Relaxed structures: Fd-3m MgAl2O4(100) on I-4 Cu2ZnSnSe4(001)

2 cells of MgAl2O4(100) on 2 of Cu2ZnSnSe4(001), with [001] along [110]; the film is strained by −0.4% and −0.4% in the plane and +0.4% along its normal. The learned potential PET-MAD placed the film on the substrate, for up to three pairs of terminations. DFT then relaxed up to 6 Å on each side of the interface, with the rest of the substrate held and the rest of the film rigid, and the same atoms of each slab alone.

The interface (36 Al, 16 Cu, 18 Mg, 72 O, 32 Se, 8 Sn and 8 Zn atoms), relaxed in r2SCAN+rVV10:
190
Lattice="5.6784 5.6784 0 -5.6784 5.6784 0 0 0 56" pbc="T T F"
Sn -0.953 7.682 7.241
Se 4.33 4.402 8.343
Se -2.01 4.738 8.475
Se -3.675 6.542 8.463
Se 1.361 7.194 8.493
Cu 2.204 5.085 9.08
Cu -2.692 8.42 9.672
Zn -0.181 5.694 9.841
Cu -2.834 2.926 9.864
Zn -5.531 5.641 9.855
Se -1.323 1.534 11.143
Se 1.364 4.113 11.154
Se -1.356 7.229 11.326
Se 1.363 9.806 11.332
Cu 0 2.839 12.713
Sn -2.839 5.678 12.713
Sn 2.839 5.678 12.713
Cu 0 8.518 12.713
Se 1.322 1.473 14.186
Se -1.321 4.205 14.186
Se 1.322 7.151 14.186
Se -1.321 9.884 14.186
Cu 0 0 15.545
Zn -2.839 2.839 15.545
Zn 2.839 2.839 15.545
Cu 0 5.678 15.545
Se -4.205 4.357 16.904
Se 1.473 4.357 16.904
Se -1.473 7 16.904
Se 4.205 7 16.904
Sn 0 2.839 18.378
Cu -2.839 5.678 18.378
Cu 2.839 5.678 18.378
Sn 0 8.518 18.378
Se -1.518 4.312 19.852
Se 4.161 4.312 19.852
Se -4.161 7.045 19.852
Se 1.518 7.045 19.852
Zn 0 0 21.21
Cu -2.839 2.839 21.21
Cu 2.839 2.839 21.21
Zn 0 5.678 21.21
Se -1.366 1.518 22.569
Se 1.366 4.161 22.569
Se -1.366 7.196 22.569
Se 1.366 9.839 22.569
Cu -0.029 2.873 24.048
Sn -2.845 5.689 24.035
Cu -0.01 8.528 23.997
Sn 2.841 5.67 24.067
Se 1.424 1.583 25.501
Se -1.391 4.204 25.546
Se 1.234 7.142 25.464
Se -1.208 9.918 25.497
Cu -5.408 5.685 26.843
Cu -0.218 5.805 26.896
Zn 2.695 8.502 26.868
Zn -2.673 8.586 26.94
Se 1.578 4.64 28.063
Se 4.198 6.851 28.067
Cu -3.201 5.722 28.22
Se 1.087 9.599 28.377
Se -1.502 7.185 28.627
Sn 0.002 2.955 28.918
O -1.453 4 29.782
Al -3.026 3.241 30.088
O 3.942 4.383 30.111
O 1.344 2.122 30.18
Al 2.897 3.095 30.252
O 2.168 7.338 30.515
Mg 3.764 6.035 30.94
Mg -1.689 5.483 31.161
O -2.982 3.866 31.784
Al 1.123 1.875 32.092
O 2.472 3.253 32.065
Al 1.183 7.345 32.054
O 0.219 8.882 32.088
O -0.13 0.427 32.176
O -0.018 3.301 32.181
O -0.072 6 32.197
O -3.235 6.247 32.224
Al -4.519 4.729 32.273
O 2.466 5.916 32.43
Al 1.203 4.574 32.453
Mg -1.495 8.998 33.05
Mg -1.652 3.301 33.167
O 1.218 7.37 34.042
O 1.162 1.705 34.075
O -4.469 4.888 34.094
Al -0.248 0.472 34.188
O 1.149 4.853 34.241
Al 2.62 6.103 34.243
Al -3.06 6.195 34.166
Al -0.239 6.151 34.224
O -1.668 1.732 34.3
O 4.066 4.838 34.325
O -1.664 4.891 34.294
O -1.625 7.44 34.287
Mg 1.188 3.228 35.248
Mg 1.183 8.956 35.191
O -0.379 0.473 36.116
O -2.919 6.143 36.115
O 2.76 6.143 36.115
O -0.379 6.151 36.116
Al -1.649 1.888 36.228
Al -1.649 4.728 36.227
Al 4.03 4.728 36.227
Al -1.649 7.567 36.228
O -2.918 3.304 36.341
O -0.379 3.311 36.341
O 2.76 3.304 36.341
O -0.379 8.99 36.341
Mg -4.488 6.147 37.239
Mg 1.19 6.147 37.239
O -1.646 2.038 38.14
O -1.653 4.577 38.139
O 4.025 4.577 38.139
O -1.646 7.716 38.14
Al -3.068 3.307 38.253
Al -0.229 3.308 38.252
Al 2.61 3.307 38.253
Al -0.229 8.986 38.252
O 1.194 2.038 38.364
O -4.492 4.577 38.365
O 1.186 4.577 38.365
O 1.194 7.716 38.364
Mg -1.649 6.146 39.266
Mg 4.029 6.146 39.266
O -3.219 3.312 40.165
O -0.079 3.304 40.164
O 2.46 3.312 40.165
O -0.079 8.982 40.164
Al 1.19 1.889 40.276
Al -4.489 4.728 40.277
Al 1.19 4.728 40.277
Al 1.19 7.567 40.276
O -0.079 0.465 40.39
O -0.079 6.144 40.39
O -3.219 6.151 40.39
O 2.46 6.151 40.39
Mg -1.649 3.308 41.288
Mg -1.649 8.986 41.288
O 1.186 1.738 42.188
O -4.485 4.877 42.189
O 1.193 4.877 42.189
O 1.186 7.417 42.188
Al -0.229 0.468 42.302
Al -3.069 6.147 42.301
Al -0.229 6.146 42.302
Al 2.61 6.147 42.301
O -1.653 1.738 42.414
O -1.646 4.877 42.413
O 4.033 4.877 42.413
O -1.653 7.416 42.414
Mg 1.129 3.305 43.306
Mg 1.129 8.983 43.306
O -0.374 0.468 44.226
O -2.924 6.141 44.204
O -0.374 6.146 44.226
O 2.754 6.141 44.204
Al -1.663 1.894 44.313
Al -1.628 4.75 44.329
Al 4.05 4.75 44.329
Al -1.663 7.573 44.313
O -2.937 3.384 44.363
O 2.741 3.384 44.363
O -0.414 3.321 44.48
O -0.414 8.999 44.48
Mg -4.48 6 45.359
Mg 1.199 6 45.359
O -1.782 2.042 46.153
Al -3.147 3.36 46.169
Al 2.531 3.36 46.169
O -1.782 7.721 46.153
O 1.283 1.983 46.409
O -1.712 4.575 46.428
O 3.967 4.575 46.428
O 1.283 7.661 46.409
Al -0.321 3.219 46.499
O 1.103 4.433 46.537
Al -0.321 8.897 46.499
O 1.103 10.111 46.537
Mg -1.747 6.38 47.605
Mg 3.931 6.38 47.605
Al 1.149 1.544 48.148
Al 1.148 7.223 48.148
O -0.419 2.182 48.233
O -0.42 7.861 48.233
O -3.208 6.482 48.783
O 2.471 6.482 48.783

The strained slab of Fd-3m MgAl2O4(100) alone (36 Al, 18 Mg and 72 O atoms), relaxed in r2SCAN+rVV10:
126
Lattice="5.6784 5.6784 0 -5.6784 5.6784 0 0 0 33.6" pbc="T T F"
O -4.423 4.67 7.276
O 1.256 4.67 7.276
O -1.54 6.057 7.835
O 4.139 6.057 7.835
Al -3.107 5.422 7.897
Al 2.572 5.422 7.897
Mg -0.209 4.556 8.44
Mg -0.209 10.234 8.44
O -3.062 8.273 9.522
O 2.617 8.273 9.522
O -3.239 5.829 9.65
O 2.439 5.829 9.65
Al -1.633 7.066 9.56
Al 4.045 7.066 9.56
O -0.243 2.749 9.651
O -0.243 8.427 9.651
O -0.174 0.209 9.909
Al 1.189 1.526 9.895
O -0.174 5.887 9.909
Al 1.19 7.205 9.895
Mg -3.156 4.167 10.693
Mg 2.523 4.167 10.693
O -1.542 7.165 11.584
O 4.137 7.165 11.584
O 0.981 1.548 11.701
Al -0.329 2.918 11.728
Al -0.293 5.739 11.749
Al 5.385 5.739 11.749
O 0.981 7.226 11.701
Al -0.329 8.596 11.728
O -1.584 4.316 11.836
O 4.094 4.316 11.836
O 0.97 4.309 11.859
O 0.97 9.988 11.859
Mg -3.085 7.152 12.758
Mg 2.593 7.152 12.758
O -0.312 3.046 13.654
O -0.304 5.585 13.653
O 5.375 5.585 13.653
O -0.312 8.725 13.654
Al -1.728 4.316 13.766
Al 1.111 4.316 13.765
Al 3.951 4.316 13.766
Al 1.111 9.994 13.765
O 2.528 3.046 13.879
O -3.144 5.585 13.879
O 2.535 5.585 13.879
O 2.528 8.724 13.879
Mg -0.308 1.476 14.778
Mg -0.308 7.155 14.778
O -1.877 4.313 15.678
O 1.262 4.32 15.678
O 3.801 4.313 15.678
O 1.262 9.998 15.678
Al 2.531 2.896 15.79
Al -3.147 5.735 15.791
Al 2.532 5.735 15.791
Al 2.531 8.575 15.79
O 1.262 1.48 15.903
O -1.877 7.151 15.902
O 1.262 7.159 15.903
O 3.801 7.151 15.902
Mg -0.307 4.316 16.804
Mg -0.307 9.994 16.804
O 2.535 2.746 17.702
O -3.151 5.885 17.703
O 2.527 5.885 17.703
O 2.535 8.425 17.702
Al 1.111 1.477 17.815
Al -1.728 7.155 17.814
Al 1.112 7.155 17.815
Al 3.95 7.155 17.814
O -0.305 2.746 17.928
O -0.311 5.885 17.928
O 5.367 5.885 17.928
O -0.305 8.424 17.928
Mg -3.147 4.316 18.827
Mg 2.532 4.316 18.827
O 0.962 1.474 19.728
O -1.577 7.159 19.727
O 0.962 7.152 19.728
O 4.101 7.159 19.727
Al -0.307 2.896 19.84
Al -0.308 5.735 19.84
Al 5.371 5.735 19.84
Al -0.307 8.574 19.84
O -1.577 4.319 19.952
O 0.962 4.312 19.951
O 4.101 4.319 19.952
O 0.962 9.991 19.951
Mg -3.144 7.216 20.844
Mg 2.534 7.216 20.844
O -0.301 5.591 21.743
O 5.377 5.591 21.743
O -0.307 3.041 21.764
O -0.307 8.719 21.764
Al -1.734 4.33 21.851
Al 1.089 4.295 21.867
Al 3.945 4.33 21.851
O -3.224 5.604 21.901
O 2.455 5.604 21.901
Al 1.089 9.973 21.867
O 2.518 3.081 22.018
O 2.519 8.759 22.018
Mg -0.161 1.468 22.897
Mg -0.161 7.146 22.897
O -1.882 4.448 23.691
O 3.797 4.448 23.691
Al -3.2 5.814 23.707
Al 2.479 5.814 23.707
O -1.822 7.062 23.948
O 3.856 7.062 23.948
Al 2.62 2.987 24.038
O 1.264 4.378 23.966
Al 2.62 8.666 24.038
O 1.264 10.057 23.966
O 1.406 1.564 24.076
O 1.406 7.242 24.076
Mg -0.541 4.414 25.143
Mg -0.541 10.092 25.143
Al -1.384 1.518 25.687
Al -1.384 7.197 25.687
O -2.022 3.086 25.771
O -2.022 8.764 25.771
O -0.643 5.874 26.321
O 5.035 5.874 26.321

The interface (36 Al, 16 Cu, 18 Mg, 72 O, 32 Se, 8 Sn and 8 Zn atoms), relaxed in r2SCAN+rVV10:
190
Lattice="5.6784 5.6784 0 -5.6784 5.6784 0 0 0 53.76" pbc="T T F"
Se -4.012 4.203 6.647
Se 3.999 7.167 6.646
Se 1.232 4.433 6.737
Cu 5.663 5.675 6.707
Se -1.236 6.936 6.738
Zn 2.839 2.849 6.823
Cu 2.979 5.527 8.107
Cu -2.974 5.829 8.108
Sn -0.254 2.88 8.224
Sn 0.254 8.48 8.226
Se 1.417 1.478 9.665
Se -1.632 4.43 9.724
Se 1.633 6.929 9.722
Se -1.416 9.882 9.668
Zn 0 0 11.041
Cu -2.839 2.839 11.041
Cu 2.839 2.839 11.041
Zn 0 5.678 11.041
Se -1.366 1.518 12.399
Se 1.366 4.161 12.399
Se -1.366 7.196 12.399
Se 1.366 9.839 12.399
Cu 0 2.839 13.873
Sn -2.839 5.678 13.873
Sn 2.839 5.678 13.873
Cu 0 8.518 13.873
Se 1.322 1.473 15.347
Se -1.321 4.205 15.347
Se 1.322 7.151 15.347
Se -1.321 9.884 15.347
Cu 0 0 16.706
Zn -2.839 2.839 16.706
Zn 2.839 2.839 16.706
Cu 0 5.678 16.706
Se -4.205 4.357 18.064
Se 1.473 4.357 18.064
Se -1.473 7 18.064
Se 4.205 7 18.064
Sn 0 2.839 19.538
Cu -2.839 5.678 19.538
Cu 2.839 5.678 19.538
Sn 0 8.518 19.538
Se -1.518 4.312 21.012
Se 4.161 4.312 21.012
Se -4.161 7.045 21.012
Se 1.518 7.045 21.012
Zn -0.02 0.043 22.319
Cu 2.825 2.842 22.325
Cu -2.841 2.848 22.398
Zn 0.014 5.686 22.431
Se -1.33 1.503 23.717
Se 1.426 4.13 23.739
Se -1.458 7.205 23.731
Se 1.272 9.87 23.684
Cu -0.348 8.819 25.135
Cu 0.107 2.747 25.153
Sn 3.011 5.537 25.246
Sn -2.941 5.678 25.202
Se 1.439 7.416 26.061
Se -1.223 4.238 26.48
Se 1.285 1.338 26.816
Se -1.62 9.62 27.129
Cu -0.085 6.518 27.424
Zn 2.845 8.481 27.697
O 1.18 5.024 28.252
O -3.904 4.243 28.414
Al -3.105 5.761 28.532
Al 2.742 5.537 28.621
O 3.741 6.997 28.582
O -1.529 6.472 28.704
Mg 0.075 9.933 29.333
Mg -0.169 4.447 29.41
O 2.568 2.654 30.404
O 2.574 5.803 30.44
O -3.247 5.908 30.377
Al -1.665 7.149 30.445
Al 3.981 7.178 30.429
O -0.26 2.783 30.555
O 5.444 5.886 30.55
O 2.534 8.286 30.594
O -0.222 8.389 30.573
Al 1.167 1.543 30.691
O -0.197 5.85 30.765
Al 1.203 7.111 30.771
Mg 2.538 4.206 31.532
Mg -3.156 4.282 31.499
O 4.156 7.132 32.417
O -1.567 7.153 32.424
O 0.96 1.481 32.493
Al 5.369 5.712 32.537
Al -0.327 2.902 32.571
Al -0.313 5.718 32.602
O 0.956 7.149 32.577
Al -0.314 8.569 32.572
O -1.594 4.307 32.678
O 0.972 4.284 32.699
O 4.106 4.301 32.667
O 0.962 9.991 32.67
Mg -3.118 7.145 33.585
Mg 2.599 7.149 33.581
O -0.316 3.035 34.486
O -0.308 5.574 34.486
O 5.371 5.574 34.486
O -0.316 8.714 34.486
Al -1.731 4.305 34.599
Al 1.108 4.305 34.598
Al 3.947 4.305 34.599
Al 1.108 9.983 34.598
O 2.524 3.035 34.712
O -3.147 5.574 34.711
O 2.531 5.574 34.711
O 2.524 8.713 34.712
Mg -0.311 1.465 35.61
Mg -0.311 7.144 35.61
O -1.881 4.302 36.511
O 1.258 4.309 36.51
O 3.798 4.302 36.511
O 1.258 9.987 36.51
Al 2.528 2.885 36.623
Al -3.15 5.724 36.623
Al 2.528 5.724 36.623
Al 2.528 8.564 36.623
O 1.258 1.469 36.736
O -1.881 7.141 36.735
O 1.258 7.148 36.736
O 3.798 7.141 36.735
Mg -0.311 4.305 37.636
Mg -0.31 9.983 37.636
O 2.532 2.735 38.535
O -3.155 5.874 38.535
O 2.524 5.874 38.535
O 2.532 8.414 38.535
Al 1.108 1.466 38.648
Al -1.732 7.144 38.647
Al 1.108 7.144 38.648
Al 3.947 7.144 38.647
O -0.308 2.735 38.76
O -0.315 5.874 38.761
O 5.363 5.874 38.761
O -0.308 8.414 38.76
Mg -3.151 4.305 39.659
Mg 2.528 4.305 39.659
O 0.958 1.463 40.56
O -1.581 7.148 40.559
O 0.958 7.141 40.56
O 4.097 7.148 40.559
Al -0.311 2.885 40.672
Al -0.312 5.724 40.672
Al 5.367 5.724 40.672
Al -0.311 8.563 40.672
O -1.581 4.309 40.785
O 0.959 4.301 40.784
O 4.098 4.309 40.785
O 0.959 9.98 40.784
Mg -3.148 7.205 41.676
Mg 2.53 7.205 41.676
O -0.311 3.03 42.596
O -0.305 5.58 42.575
O 5.373 5.58 42.575
O -0.311 8.708 42.596
Al -1.737 4.319 42.683
Al 1.086 4.284 42.7
Al 3.941 4.319 42.683
O -3.228 5.593 42.733
O 2.451 5.593 42.733
Al 1.086 9.963 42.7
O 2.515 3.07 42.851
O 2.515 8.748 42.851
Mg -0.165 1.457 43.73
Mg -0.165 7.136 43.73
O -1.886 4.437 44.523
O 3.793 4.437 44.523
Al -3.204 5.803 44.539
Al 2.475 5.803 44.539
O 1.26 4.368 44.798
O -1.826 7.051 44.78
O 3.853 7.051 44.78
O 1.26 10.046 44.798
O 1.403 1.553 44.908
Al 2.617 2.977 44.87
O 1.403 7.231 44.908
Al 2.617 8.655 44.87
Mg -0.544 4.403 45.976
Mg -0.544 10.081 45.976
Al -1.387 1.507 46.519
Al -1.387 7.186 46.519
O -2.025 3.075 46.604
O -2.025 8.754 46.604
O -0.647 5.863 47.154
O 5.032 5.863 47.154
